Relaxed structures from a DFT study of a Si dangling bond (backed by three C) near the interface of Al2O3 on 4H-SiC(0001)

They can include metastable forms and reference structures, such as a clean host or a free molecule. Learned potentials proposed many of the starting structures, and made any amorphous part.

A reaction's end (Al50C75H5O82Si75, net moment 1 μB), relaxed in r2SCAN:
287
Lattice="11.0974 0 0 -0.4268 11.0892 0 0.2194 0.2714 24.2736" pbc="T T T"
C 8.166 0.784 0.118
C 10.314 3.066 0.218
C 7.302 3.733 0.212
C 4.269 4.425 0.173
C 6.472 6.642 0.221
C 0.425 8.194 0.203
C 5.574 9.615 0.176
C 0.045 0.077 0.291
C 5.162 1.503 0.312
C 3.417 7.499 0.275
C 8.665 8.9 0.258
C 2.576 10.463 0.281
C 2.201 2.323 0.374
C 1.279 5.222 0.374
C 9.446 5.966 0.424
Si 6.473 0.252 0.8
Si 8.593 2.507 0.789
Si 5.595 3.257 0.839
Si 4.727 6.175 0.763
Si 6.879 8.387 0.788
Si 0.445 1.827 0.881
Si 7.717 5.436 0.901
Si 1.69 7.002 0.864
Si 3.911 9.193 0.897
Si 0.86 9.883 0.88
Si 8.987 10.669 0.853
Si 3.478 1.059 0.979
Si 2.625 4.042 0.999
Si 10.691 4.727 1.049
Si 9.901 7.686 0.984
C 6.455 0.284 2.722
C 8.586 2.51 2.725
C 5.588 3.257 2.748
C 4.722 6.212 2.704
C 6.892 8.425 2.712
C 3.459 1.046 2.824
C 0.477 1.792 2.777
C 2.604 4.013 2.845
C 7.718 5.459 2.788
C 1.736 6.955 2.773
C 9.867 7.694 2.84
C 3.876 9.191 2.773
C 0.9 9.912 2.773
C 9.008 10.655 2.753
C 10.703 4.729 2.881
Si 1.742 0.546 3.415
Si 9.854 1.291 3.393
Si 6.878 2.016 3.364
Si 3.899 2.777 3.433
Si 8.981 4.223 3.433
Si 6.003 4.984 3.387
Si 3.032 5.747 3.414
Si 8.145 7.191 3.406
Si 5.171 7.935 3.357
Si 2.172 8.679 3.408
Si 10.284 9.428 3.416
Si 7.302 10.149 3.376
Si 4.33 10.898 3.409
Si 0.896 3.499 3.459
Si 0.045 6.466 3.459
C 1.745 0.545 5.304
C 9.854 1.29 5.295
C 6.867 2.019 5.276
C 3.888 2.767 5.317
C 0.897 3.499 5.335
C 8.991 4.235 5.321
C 6.005 4.986 5.288
C 3.03 5.732 5.309
C 0.042 6.462 5.336
C 8.143 7.199 5.301
C 5.163 7.937 5.27
C 2.174 8.676 5.303
C 10.284 9.428 5.304
C 7.295 10.149 5.28
C 4.313 10.896 5.297
Si 6.446 0.294 5.914
Si 3.456 1.037 5.925
Si 0.465 1.772 5.936
Si 8.565 2.512 5.929
Si 5.598 3.26 5.922
Si 2.606 4.002 5.94
Si 10.705 4.732 5.948
Si 7.712 5.476 5.93
Si 4.736 6.219 5.926
Si 1.75 6.954 5.945
Si 9.851 7.7 5.93
Si 6.863 8.429 5.922
Si 3.885 9.168 5.92
Si 0.895 9.908 5.93
Si 8.997 10.653 5.92
C 6.435 0.29 7.801
C 3.454 1.038 7.807
C 0.468 1.77 7.819
C 8.56 2.514 7.819
C 5.599 3.264 7.812
C 2.604 3.996 7.826
C 10.705 4.731 7.83
C 7.718 5.483 7.816
C 4.733 6.218 7.819
C 1.746 6.945 7.829
C 9.85 7.702 7.808
C 6.857 8.427 7.815
C 3.878 9.17 7.816
C 0.896 9.899 7.813
C 8.993 10.652 7.806
Si 8.13 0.784 8.443
Si 5.165 1.534 8.428
Si 2.18 2.268 8.446
Si 10.272 2.996 8.441
Si 4.314 4.489 8.448
Si 9.425 5.982 8.45
Si 8.562 8.926 8.445
Si 2.598 10.407 8.45
Si 10.71 11.126 8.436
Si 7.3 3.771 8.465
Si 1.318 5.219 8.466
Si 6.438 6.702 8.471
Si 3.449 7.447 8.454
Si 0.46 8.173 8.451
Si 5.584 9.658 8.461
C 8.109 0.779 10.34
C 5.165 1.546 10.299
C 10.261 2.983 10.321
C 4.311 4.483 10.349
C 9.437 5.999 10.321
C 0.465 8.162 10.343
C 8.554 8.932 10.328
C 10.713 11.111 10.318
C 2.186 2.268 10.353
C 7.309 3.791 10.384
C 1.318 5.202 10.374
C 6.428 6.692 10.374
C 3.438 7.441 10.35
C 5.573 9.652 10.369
C 2.596 10.416 10.354
Si 0.463 1.755 10.904
Si 8.547 2.499 10.906
Si 5.609 3.258 10.943
Si 10.676 4.725 10.946
Si 4.715 6.207 10.948
Si 8.985 10.653 10.918
Si 6.396 0.293 10.983
Si 3.477 1.055 10.957
Si 2.607 3.984 10.959
Si 1.73 6.924 10.975
Si 9.844 7.718 10.964
Si 6.854 8.418 11.005
Si 3.863 9.165 10.959
Si 0.893 9.879 10.952
Si 7.77 5.535 11.05
H 0.497 1.706 12.378
O 10.562 4.675 12.527
O 6.187 0.341 12.615
O 3.624 1.132 12.632
O 8.44 2.439 12.569
O 5.599 3.165 12.61
O 2.766 3.969 12.631
O 4.52 6.119 12.629
O 1.804 6.904 12.635
O 9.741 7.901 12.619
O 6.886 8.264 12.613
O 3.76 9.255 12.614
O 0.877 9.688 12.598
O 9.073 10.737 12.552
O 7.99 5.714 12.679
H 4.986 6.816 13.127
Al 4.254 10.837 13.487
Al 3.979 2.864 13.587
Al 8.136 7.433 13.563
Al 9.367 4.104 13.674
Al 1.995 8.497 13.681
Al 10.181 9.447 13.695
Al 9.582 1.059 13.755
Al 6.905 2.356 13.753
Al 2.734 5.487 13.839
O 10.353 2.631 14.13
O 10.512 11.139 14.4
H 5.457 7.817 14.517
O 7.975 1.03 14.609
O 5.132 1.902 14.634
O 7.747 3.768 14.596
O 8.7 8.925 14.616
O 2.718 10.169 14.597
O 3.969 4.368 14.744
O 2.916 7.137 14.728
O 2.083 1.738 14.839
O 0.466 8.746 14.775
O 1.329 4.6 14.914
Al 1.125 11.115 14.866
Al 0.751 2.866 15.024
O 9.786 5.222 15.063
O 5.173 10.438 15.132
O 7.649 6.822 15.243
Al 7.957 5.134 15.736
Al 6.695 11.179 15.776
Al 0.196 5.511 15.932
Al 3.835 9.619 16.061
Al 8.16 8.397 16.226
Al 4.753 1.391 16.265
Al 4.455 4.405 16.426
Al 2.853 7.176 16.489
O 10.999 2.414 16.609
O 1 6.906 16.633
Al 0.388 8.63 16.599
O 0.613 10.713 16.603
O 6.248 4.391 16.76
O 2.321 8.902 16.845
O 6.415 1.386 16.893
O 4.536 8.012 16.852
O 7.378 10.021 16.903
O 3.491 11.126 17.024
O 4.07 2.788 17.149
O 9.717 8.478 17.147
O 8.884 5.064 17.325
O 3.27 5.548 17.267
Al 0.254 0.973 17.556
O 0.363 4.722 17.608
Al 6.87 2.954 17.689
Al 10.059 3.586 17.721
O 7.302 7.453 17.718
Al 1.935 10.461 17.851
O 8.553 2.624 18.062
Al 5.64 7.785 18.221
O 1.864 1.121 18.377
Al 1.884 5.188 18.402
Al 8.651 6.478 18.361
O 9.68 11.235 18.535
Al 3.293 2.136 18.591
O 0.59 9.082 18.61
Al 7.129 10.324 18.684
O 5.556 9.49 18.899
Al 9.909 9.087 18.97
O 10.651 2.626 19.21
O 2.389 3.579 19.206
Al 9.167 1.473 19.385
O 6.179 3.462 19.355
O 9.829 7.248 19.418
O 2.698 10.015 19.353
O 7.383 0.826 19.548
O 4.614 1.193 19.477
O 5.368 6.462 19.521
O 8.197 9.312 19.608
O 1.695 6.448 19.678
Al 4.313 10.474 19.674
O 8.141 5.514 19.769
Al 1.789 8.428 19.825
Al 6.482 5.118 19.944
Al 1.021 2.847 20.105
Al 5.934 2.05 20.45
O 3.393 8.139 20.595
Al 9.437 6.292 20.921
O 1.523 1.373 21.036
O 10.213 9.706 20.95
Al 4.428 6.895 21.063
O 9.627 1.174 21.192
O 0.676 4.185 21.182
Al 1.505 5.818 21.424
Al 8.522 9.19 21.404
O 4.517 10.335 21.439
Al 11.161 0.27 21.483
O 1.372 9.085 21.515
O 4.427 2.561 21.6
O 3.421 5.474 21.6
O 11.023 6.847 21.734
O 8.283 7.401 21.709
O 7.21 2.342 21.792
O 6.448 5.148 21.783
O 5.731 7.885 21.856
O 9.25 4.692 22.017
Al 3.029 9.333 22.037
O 7.274 10.366 21.962
Al 2.99 1.443 22.121
Al 8.269 0.948 22.375
Al 7.659 3.959 22.52
Al -0.004 8.527 22.523
Al 5.76 9.604 22.484
Al 3.937 4.066 22.613
Al 6.886 6.788 22.567
Al 10.844 4.199 22.731
O 2.751 10.96 23.03
O 0.382 0.354 23.139
O 3.513 8.034 23.119
O 9.364 9.149 23.116
O 2.602 2.817 23.172
O 1.226 5.253 23.217
H 5.357 1.767 23.491
H 9.718 6.284 23.61

A reaction's end (Al50C75H5O82Si75, net moment 1 μB), relaxed in r2SCAN:
287
Lattice="11.0974 0 0 -0.4268 11.0892 0 0.2194 0.2714 24.2736" pbc="T T T"
C 8.168 0.787 0.119
C 10.315 3.07 0.22
C 7.303 3.736 0.211
C 4.27 4.428 0.171
C 6.473 6.646 0.22
C 0.426 8.198 0.203
C 5.574 9.618 0.176
C 0.046 0.081 0.291
C 5.163 1.507 0.31
C 3.418 7.503 0.276
C 8.666 8.904 0.258
C 2.577 10.466 0.281
C 2.202 2.327 0.373
C 1.281 5.226 0.374
C 9.448 5.97 0.423
Si 6.474 0.255 0.799
Si 8.595 2.511 0.789
Si 5.596 3.26 0.838
Si 4.728 6.179 0.762
Si 6.88 8.39 0.788
Si 0.447 1.831 0.881
Si 7.719 5.44 0.899
Si 1.691 7.007 0.864
Si 3.912 9.197 0.898
Si 0.861 9.887 0.881
Si 8.989 10.673 0.853
Si 3.48 1.063 0.979
Si 2.626 4.046 0.998
Si 10.694 4.731 1.05
Si 9.903 7.69 0.985
C 6.458 0.29 2.72
C 8.589 2.514 2.723
C 5.591 3.261 2.745
C 4.724 6.218 2.702
C 6.895 8.431 2.709
C 3.462 1.052 2.822
C 0.48 1.797 2.776
C 2.607 4.018 2.843
C 7.722 5.464 2.785
C 1.738 6.961 2.772
C 9.87 7.699 2.839
C 3.879 9.197 2.772
C 0.903 9.918 2.773
C 9.012 10.661 2.752
C 10.707 4.734 2.88
Si 1.745 0.551 3.416
Si 9.858 1.296 3.393
Si 6.882 2.021 3.362
Si 3.902 2.783 3.432
Si 8.986 4.228 3.43
Si 6.007 4.989 3.384
Si 3.035 5.753 3.411
Si 8.149 7.197 3.405
Si 5.175 7.941 3.354
Si 2.176 8.685 3.409
Si 10.288 9.434 3.416
Si 7.306 10.156 3.373
Si 4.333 10.905 3.408
Si 0.899 3.505 3.458
Si 0.049 6.472 3.459
C 1.75 0.551 5.305
C 9.86 1.297 5.295
C 6.874 2.026 5.271
C 3.892 2.774 5.315
C 0.901 3.506 5.333
C 8.998 4.241 5.316
C 6.01 4.992 5.282
C 3.034 5.739 5.304
C 0.047 6.468 5.335
C 8.148 7.206 5.298
C 5.168 7.945 5.265
C 2.18 8.683 5.302
C 10.289 9.434 5.304
C 7.301 10.16 5.275
C 4.318 10.905 5.295
Si 6.452 0.302 5.912
Si 3.461 1.045 5.926
Si 0.471 1.78 5.937
Si 8.57 2.519 5.928
Si 5.605 3.267 5.917
Si 2.61 4.01 5.936
Si 10.71 4.739 5.947
Si 7.719 5.481 5.922
Si 4.741 6.227 5.919
Si 1.755 6.96 5.944
Si 9.856 7.707 5.93
Si 6.869 8.44 5.914
Si 3.892 9.177 5.917
Si 0.901 9.914 5.931
Si 9.004 10.66 5.919
C 6.442 0.302 7.799
C 3.459 1.047 7.81
C 0.475 1.778 7.821
C 8.566 2.523 7.819
C 5.607 3.271 7.803
C 2.608 4.007 7.821
C 10.711 4.739 7.83
C 7.728 5.486 7.805
C 4.741 6.227 7.808
C 1.752 6.952 7.826
C 9.856 7.709 7.808
C 6.865 8.444 7.802
C 3.888 9.182 7.811
C 0.903 9.906 7.815
C 9.002 10.661 7.806
Si 8.137 0.793 8.44
Si 5.172 1.546 8.428
Si 2.187 2.281 8.448
Si 10.279 3.005 8.44
Si 4.321 4.495 8.435
Si 9.431 5.989 8.448
Si 6.455 6.716 8.442
Si 3.458 7.46 8.446
Si 8.569 8.935 8.444
Si 10.719 11.134 8.438
Si 7.302 3.78 8.462
Si 1.325 5.228 8.466
Si 0.468 8.179 8.454
Si 5.593 9.67 8.459
Si 2.606 10.412 8.451
C 8.119 0.79 10.337
C 5.169 1.555 10.301
C 10.267 2.993 10.321
C 4.317 4.48 10.328
C 9.444 6.005 10.321
C 6.465 6.718 10.323
C 3.443 7.467 10.338
C 0.474 8.165 10.35
C 8.564 8.942 10.328
C 10.724 11.119 10.324
C 2.192 2.286 10.359
C 7.305 3.8 10.387
C 1.322 5.212 10.377
C 5.585 9.669 10.371
C 2.602 10.422 10.356
Si 3.478 1.061 10.947
Si 0.471 1.766 10.905
Si 8.552 2.511 10.901
Si 4.749 6.226 10.894
Si 8.995 10.662 10.914
Si 6.407 0.311 10.98
Si 5.6 3.267 10.955
Si 2.62 4.009 10.963
Si 10.679 4.733 10.951
Si 7.768 5.55 11.03
Si 1.753 6.93 10.974
Si 9.85 7.724 10.963
Si 6.862 8.428 11.002
Si 3.879 9.179 10.97
Si 0.902 9.882 10.959
H 0.502 1.721 12.379
O 10.532 4.675 12.532
O 6.21 0.405 12.621
O 3.605 1.125 12.621
O 8.439 2.443 12.566
O 5.565 3.176 12.632
O 2.781 4.016 12.642
O 1.862 6.897 12.632
O 9.739 7.899 12.621
O 6.877 8.278 12.614
O 3.803 9.283 12.621
O 0.88 9.677 12.607
O 9.076 10.737 12.55
O 7.935 5.735 12.667
H 5.775 5.65 13.514
H 5.347 7.116 13.507
Al 4.274 10.864 13.509
Al 3.892 2.792 13.619
Al 8.137 7.453 13.562
Al 6.885 2.304 13.715
Al 9.348 4.067 13.675
Al 1.969 8.472 13.706
Al 10.18 9.446 13.699
Al 9.578 1.041 13.76
O 5.075 6.241 13.832
Al 2.673 5.437 13.953
O 10.341 2.613 14.137
O 10.519 11.136 14.399
O 7.97 1.016 14.608
O 5.077 1.792 14.617
O 7.708 3.759 14.578
O 8.689 8.946 14.615
O 2.711 10.159 14.604
O 2.082 1.752 14.802
O 3.864 4.231 14.811
O 2.811 7.115 14.773
O 0.442 8.726 14.786
O 1.278 4.595 14.942
Al 1.131 11.117 14.861
Al 0.728 2.855 15.038
O 9.765 5.184 15.069
O 5.195 10.364 15.12
O 7.681 6.827 15.242
Al 7.948 5.126 15.73
Al 6.688 11.154 15.77
Al 0.151 5.51 15.969
Al 3.834 9.598 16.056
Al 8.159 8.395 16.225
Al 4.743 1.385 16.287
Al 4.441 4.392 16.451
Al 2.83 7.171 16.523
O 10.995 2.4 16.617
Al 0.376 8.625 16.612
O 0.618 10.719 16.599
O 0.967 6.896 16.682
O 6.237 4.381 16.76
O 4.523 7.994 16.843
O 6.412 1.378 16.881
O 2.309 8.896 16.854
O 7.377 10.015 16.91
O 3.498 11.105 17.021
O 4.079 2.774 17.186
O 9.709 8.483 17.151
O 8.876 5.058 17.328
O 3.253 5.538 17.283
Al 0.254 0.964 17.568
O 0.345 4.705 17.629
Al 6.861 2.943 17.689
Al 10.045 3.571 17.732
O 7.293 7.446 17.715
Al 1.937 10.457 17.849
O 8.544 2.612 18.066
Al 5.63 7.774 18.21
O 1.868 1.114 18.378
Al 1.865 5.185 18.416
Al 8.641 6.474 18.363
O 9.678 11.223 18.54
Al 3.288 2.133 18.622
O 0.581 9.086 18.614
Al 7.118 10.312 18.686
O 5.545 9.477 18.895
Al 9.9 9.089 18.974
O 10.644 2.61 19.214
O 2.376 3.575 19.219
Al 9.158 1.457 19.389
O 6.175 3.454 19.356
O 9.821 7.245 19.417
O 2.693 10.011 19.355
O 7.375 0.816 19.547
O 4.611 1.182 19.487
O 5.359 6.454 19.518
O 8.188 9.306 19.613
O 1.685 6.45 19.685
Al 4.309 10.463 19.678
O 8.134 5.511 19.772
Al 1.78 8.43 19.829
Al 6.475 5.112 19.945
Al 1.007 2.848 20.116
Al 5.932 2.043 20.454
O 3.384 8.137 20.597
Al 9.432 6.292 20.922
O 10.207 9.703 20.949
O 1.519 1.373 21.037
Al 4.423 6.894 21.06
O 9.621 1.166 21.194
O 0.664 4.19 21.184
Al 1.501 5.82 21.429
Al 8.517 9.188 21.407
O 4.515 10.329 21.441
Al 11.158 0.265 21.484
O 1.367 9.092 21.518
O 4.424 2.562 21.599
O 3.417 5.474 21.599
O 11.018 6.85 21.736
O 8.28 7.399 21.712
O 7.208 2.338 21.792
O 6.441 5.144 21.783
O 5.727 7.881 21.853
O 9.245 4.694 22.018
Al 3.026 9.334 22.039
O 7.27 10.364 21.965
Al 2.986 1.444 22.123
Al 8.266 0.944 22.379
Al 7.656 3.957 22.52
Al -0.007 8.528 22.527
Al 5.757 9.599 22.487
Al 3.937 4.068 22.613
Al 6.882 6.785 22.567
Al 10.838 4.205 22.736
O 2.751 10.963 23.03
O 0.384 0.358 23.139
O 3.513 8.037 23.12
O 9.364 9.151 23.116
O 2.6 2.821 23.17
O 1.224 5.257 23.218
H 5.357 1.77 23.489
H 9.72 6.29 23.609

A reaction's end (Al50C75H5O82Si75, net moment 1 μB), relaxed in r2SCAN:
287
Lattice="11.0974 0 0 -0.4268 11.0892 0 0.2194 0.2714 24.2736" pbc="T T T"
C 8.17 0.783 0.145
C 10.33 3.1 0.244
C 7.308 3.73 0.246
C 4.277 4.444 0.174
C 6.482 6.656 0.198
C 0.455 8.218 0.165
C 5.596 9.611 0.239
C 0.025 0.125 0.313
C 5.171 1.506 0.316
C 3.463 7.536 0.312
C 8.678 8.908 0.283
C 2.213 2.338 0.363
C 1.296 5.256 0.403
C 9.459 5.98 0.439
C 2.631 10.398 0.531
Si 6.482 0.254 0.816
Si 8.609 2.51 0.804
Si 5.595 3.26 0.844
Si 4.747 6.188 0.762
Si 6.897 8.393 0.812
Si 0.458 1.857 0.896
Si 7.725 5.445 0.896
Si 1.72 7.032 0.861
Si 0.875 9.916 0.853
Si 8.99 10.681 0.895
Si 3.482 1.048 0.957
Si 2.636 4.053 1.003
Si 9.922 7.702 0.978
Si 3.954 9.194 1.001
Si 10.706 4.747 1.073
C 6.456 0.295 2.749
C 8.594 2.517 2.747
C 4.733 6.222 2.719
C 6.902 8.424 2.744
C 3.463 1.066 2.835
C 0.484 1.809 2.799
C 5.59 3.265 2.762
C 7.723 5.469 2.796
C 1.751 6.98 2.781
C 9.884 7.704 2.846
C 0.884 9.927 2.783
C 9 10.659 2.793
C 2.61 4.027 2.858
C 10.711 4.745 2.906
C 3.905 9.191 2.864
Si 1.747 0.558 3.419
Si 9.859 1.299 3.408
Si 6.882 2.025 3.374
Si 3.901 2.787 3.443
Si 8.987 4.233 3.441
Si 6.009 4.99 3.394
Si 3.041 5.761 3.419
Si 8.16 7.197 3.414
Si 5.189 7.933 3.397
Si 2.175 8.7 3.425
Si 10.284 9.438 3.431
Si 7.298 10.155 3.397
Si 4.332 10.916 3.435
Si 0.903 3.513 3.474
Si 0.06 6.482 3.467
C 1.745 0.552 5.32
C 9.854 1.299 5.317
C 6.869 2.029 5.294
C 3.887 2.777 5.337
C 8.992 4.244 5.339
C 6.007 4.992 5.306
C 3.031 5.742 5.325
C 8.15 7.203 5.319
C 5.17 7.935 5.309
C 2.17 8.686 5.327
C 10.282 9.433 5.326
C 7.291 10.155 5.306
C 4.312 10.909 5.328
C 0.899 3.509 5.356
C 0.048 6.471 5.353
Si 6.444 0.304 5.927
Si 3.454 1.047 5.938
Si 0.466 1.779 5.947
Si 8.564 2.521 5.941
Si 5.598 3.267 5.934
Si 7.712 5.482 5.941
Si 4.737 6.221 5.943
Si 9.855 7.706 5.941
Si 6.868 8.433 5.935
Si 3.884 9.175 5.931
Si 0.892 9.916 5.943
Si 8.997 10.66 5.93
Si 2.606 4.011 5.952
Si 10.707 4.741 5.957
Si 1.752 6.963 5.96
C 6.433 0.299 7.819
C 3.448 1.042 7.827
C 0.463 1.774 7.836
C 8.554 2.522 7.841
C 5.596 3.268 7.832
C 2.599 4.002 7.846
C 10.698 4.738 7.849
C 7.71 5.488 7.841
C 4.727 6.217 7.845
C 9.848 7.704 7.827
C 6.857 8.434 7.836
C 3.873 9.17 7.836
C 0.891 9.903 7.834
C 8.992 10.659 7.825
C 1.743 6.947 7.855
Si 5.16 1.54 8.44
Si 8.567 8.933 8.446
Si 8.128 0.791 8.453
Si 2.174 2.272 8.457
Si 10.268 3.001 8.452
Si 7.291 3.774 8.487
Si 4.308 4.486 8.466
Si 1.31 5.221 8.486
Si 9.418 5.986 8.463
Si 6.428 6.71 8.473
Si 3.446 7.447 8.477
Si 0.457 8.176 8.467
Si 5.575 9.669 8.456
Si 2.592 10.407 8.46
Si 10.708 11.131 8.451
C 5.155 1.546 10.317
C 10.254 2.983 10.336
C 9.419 6.002 10.341
C 8.554 8.935 10.342
C 10.708 11.11 10.343
C 8.105 0.782 10.353
C 2.177 2.266 10.363
C 7.295 3.798 10.427
C 4.304 4.477 10.368
C 1.298 5.196 10.404
C 6.409 6.717 10.396
C 3.43 7.438 10.388
C 0.455 8.16 10.366
C 5.56 9.665 10.373
C 2.588 10.408 10.364
Si 0.458 1.758 10.917
Si 8.546 2.501 10.926
Si 6.846 8.446 10.91
Si 8.985 10.662 10.934
Si 6.39 0.307 10.98
Si 3.462 1.045 10.954
Si 5.589 3.249 10.983
Si 2.595 3.977 10.98
Si 10.648 4.721 10.966
Si 4.697 6.202 10.971
Si 1.719 6.917 10.995
Si 9.841 7.711 10.98
Si 3.851 9.169 10.99
Si 0.89 9.875 10.975
Si 7.745 5.558 11.052
H 0.486 1.716 12.392
O 10.448 4.676 12.543
O 6.214 0.309 12.626
O 3.594 1.104 12.619
O 8.459 2.396 12.59
O 9.723 7.883 12.642
O 6.892 8.41 12.643
O 3.779 9.281 12.636
O 0.881 9.672 12.62
O 9.041 10.703 12.576
O 5.569 3.126 12.655
O 2.73 3.945 12.652
O 7.823 5.854 12.67
O 4.535 6.126 12.658
O 1.809 6.886 12.651
H 6.784 9.292 13.039
H 5.314 5.79 13.125
Al 4.247 10.883 13.549
Al 3.842 2.762 13.649
Al 8.187 7.383 13.64
Al 6.903 2.306 13.736
Al 2.021 8.476 13.708
Al 10.2 9.414 13.735
Al 9.582 1.023 13.782
Al 9.391 4.02 13.757
Al 2.724 5.476 13.863
O 10.375 2.585 14.18
O 10.534 11.114 14.401
O 7.964 1.001 14.622
O 5.019 1.733 14.624
O 7.729 3.756 14.56
O 8.668 8.896 14.636
O 2.734 10.172 14.616
O 2.921 7.121 14.733
O 2.126 1.769 14.78
O 3.957 4.317 14.755
O 0.471 8.691 14.784
O 1.31 4.606 14.906
Al 1.16 11.118 14.859
Al 0.775 2.872 15.065
O 9.758 5.21 15.08
O 5.244 10.323 15.101
O 7.601 6.804 15.27
Al 7.87 5.103 15.758
Al 6.687 11.159 15.819
Al 0.179 5.529 15.928
Al 3.898 9.571 16.073
Al 4.705 1.378 16.32
Al 8.115 8.387 16.302
Al 4.436 4.379 16.451
Al 2.909 7.167 16.495
O 11.075 2.415 16.641
O 1.042 6.882 16.644
Al 0.426 8.607 16.617
O 0.669 10.69 16.58
O 6.234 4.329 16.704
O 4.592 7.988 16.781
O 6.375 1.366 16.866
O 2.365 8.878 16.863
O 7.425 10.039 16.939
O 3.536 11.062 17.042
O 9.733 8.467 17.124
O 4.041 2.772 17.197
O 8.784 5.043 17.326
O 3.269 5.53 17.253
Al 0.307 0.938 17.526
O 0.293 4.739 17.57
Al 6.879 2.903 17.656
Al 9.997 3.592 17.698
O 7.241 7.501 17.795
O 8.555 2.527 17.899
Al 1.977 10.441 17.878
O 1.903 1.087 18.348
Al 1.828 5.219 18.347
Al 8.538 6.429 18.402
Al 5.442 7.777 18.355
O 10.167 0.214 18.516
O 0.629 9 18.571
Al 3.251 2.159 18.673
Al 7.181 10.301 18.737
Al 9.964 8.946 18.936
O 5.598 9.548 18.934
O 2.294 3.617 19.156
O 10.471 2.814 19.274
O 6.232 3.361 19.319
Al 9.178 1.47 19.369
O 9.778 7.187 19.403
O 7.396 0.831 19.534
O 4.582 1.149 19.539
O 5.533 6.225 19.457
O 3.759 7.843 19.531
O 2.632 10.019 19.456
O 1.618 6.424 19.635
Al 1.987 8.282 19.642
O 8.365 9.399 19.672
Al 4.28 10.412 19.747
O 8.211 5.374 19.797
Al 6.568 4.954 19.997
Al 0.861 3.08 20.088
Al 5.966 1.989 20.438
Al 4.435 6.827 20.767
Al 9.389 6.234 20.94
O 1.323 1.646 20.957
O 9.598 1.034 21.141
O 10.476 9.649 21.121
O 0.64 4.372 21.199
Al 1.463 6.019 21.442
Al 11.25 0.334 21.532
O 4.366 2.677 21.517
O 1.755 8.35 21.475
Al 8.575 9.188 21.473
O 4.413 10.166 21.504
O 3.393 5.602 21.581
O 8.218 7.385 21.664
O 7.198 2.269 21.817
O 6.467 5.043 21.81
O 10.885 6.812 21.776
O 5.628 7.753 21.752
Al 2.851 1.608 21.927
O 7.204 10.261 22
O 9.224 4.656 22.075
Al 2.859 9.54 22.267
O 2.068 11.059 22.316
Al 8.284 0.85 22.384
Al 6.828 6.731 22.519
Al 0.04 8.468 22.457
Al 7.667 3.881 22.568
Al 3.912 4.154 22.586
Al 5.645 9.435 22.555
Al 10.855 4.283 22.762
O 11.09 0.556 23.202
O 2.594 2.87 23.165
O 1.244 5.34 23.244
O 3.725 8.336 23.218
O 9.357 9.095 23.15
H 5.359 1.769 23.494
H 9.725 6.301 23.625
